Relaxed surfaces of NbAu (P4/nmm)

Miller indices refer to the conventional cell with roughly a = 3.4 Å, c = 6.1 Å. A slab's termination, or an adsorbate's site, needn't be the most stable one. Unless it was free, the lattice is the bulk crystal's, which may come from another functional.

A (001) slab (8 Au and 8 Nb atoms), relaxed in r2SCAN:
16
Lattice="4.8685 0 0 0 4.8685 0 0 0 25.2742" pbc="T T F"
Au 3.277 2.43 7.436
Au 1.554 4.865 7.436
Nb 0.875 2.43 8.902
Nb 3.955 4.865 8.902
Nb 3.494 2.43 10.403
Nb 1.336 4.865 10.403
Au 1.056 2.43 11.889
Au 3.774 4.865 11.889
Au 3.49 2.43 13.4
Au 1.34 4.865 13.4
Nb 1.059 2.43 14.885
Nb 3.772 4.865 14.885
Nb 3.308 2.43 16.386
Nb 1.522 4.865 16.386
Au 0.842 2.43 17.853
Au 3.988 4.865 17.853

A (101) slab (16 Au and 16 Nb atoms), relaxed in r2SCAN:
32
Lattice="3.4425 0 0 0 13.8346 0 0 0 26.005" pbc="T T F"
Au 2.582 1.52 7.803
Au 2.582 8.437 7.803
Nb 0.861 3.681 7.888
Nb 0.861 10.599 7.888
Au 0.861 6.465 8.704
Au 0.861 13.382 8.704
Nb 2.582 4.623 9.785
Nb 2.582 11.54 9.785
Nb 0.861 2.348 10.044
Nb 0.861 9.265 10.044
Au 2.582 0.281 11.098
Au 2.582 7.198 11.098
Au 0.861 4.952 11.923
Au 0.861 11.869 11.923
Nb 2.582 2.82 12.719
Nb 2.582 9.737 12.719
Nb 0.861 0.735 13.286
Nb 0.861 7.652 13.286
Au 2.582 5.521 14.082
Au 2.582 12.438 14.082
Au 0.861 3.274 14.907
Au 0.861 10.192 14.907
Nb 2.582 1.207 15.961
Nb 2.582 8.125 15.961
Nb 0.861 5.85 16.22
Nb 0.861 12.767 16.22
Au 2.582 4.008 17.301
Au 2.582 10.925 17.301
Nb 2.582 6.791 18.117
Nb 2.582 13.708 18.117
Au 0.861 2.036 18.202
Au 0.861 8.953 18.202

A (102) slab (20 Au and 20 Nb atoms), relaxed in r2SCAN:
40
Lattice="3.4425 0 0 0 18.2649 0 0 0 23.8688" pbc="T T F"
Au 0.861 0.748 7.405
Au 2.582 3.09 7.425
Au 0.861 9.881 7.405
Au 2.582 12.222 7.425
Nb 0.861 5.487 7.483
Nb 2.582 7.609 7.549
Nb 0.861 14.62 7.483
Nb 2.582 16.741 7.549
Nb 0.861 2.752 9.639
Nb 2.582 5.098 9.612
Nb 0.861 11.885 9.639
Nb 2.582 14.23 9.612
Au 2.582 0.471 9.722
Au 2.582 9.603 9.722
Au 0.861 7.347 9.784
Au 0.861 16.48 9.784
Nb 2.582 2.506 11.891
Au 0.861 4.778 11.857
Nb 2.582 11.638 11.891
Au 0.861 13.91 11.857
Nb 0.861 0.187 11.978
Au 2.582 7.047 12.011
Nb 0.861 9.32 11.978
Au 2.582 16.18 12.011
Au 0.861 2.222 14.147
Au 2.582 4.478 14.085
Au 0.861 11.355 14.147
Au 2.582 13.611 14.085
Nb 2.582 9.073 14.23
Nb 2.582 18.205 14.23
Nb 0.861 6.727 14.257
Nb 0.861 15.86 14.257
Nb 0.861 4.217 16.32
Nb 0.861 13.349 16.32
Nb 2.582 6.338 16.385
Au 0.861 8.736 16.444
Nb 2.582 15.47 16.385
Au 0.861 17.868 16.444
Au 2.582 1.945 16.464
Au 2.582 11.077 16.464
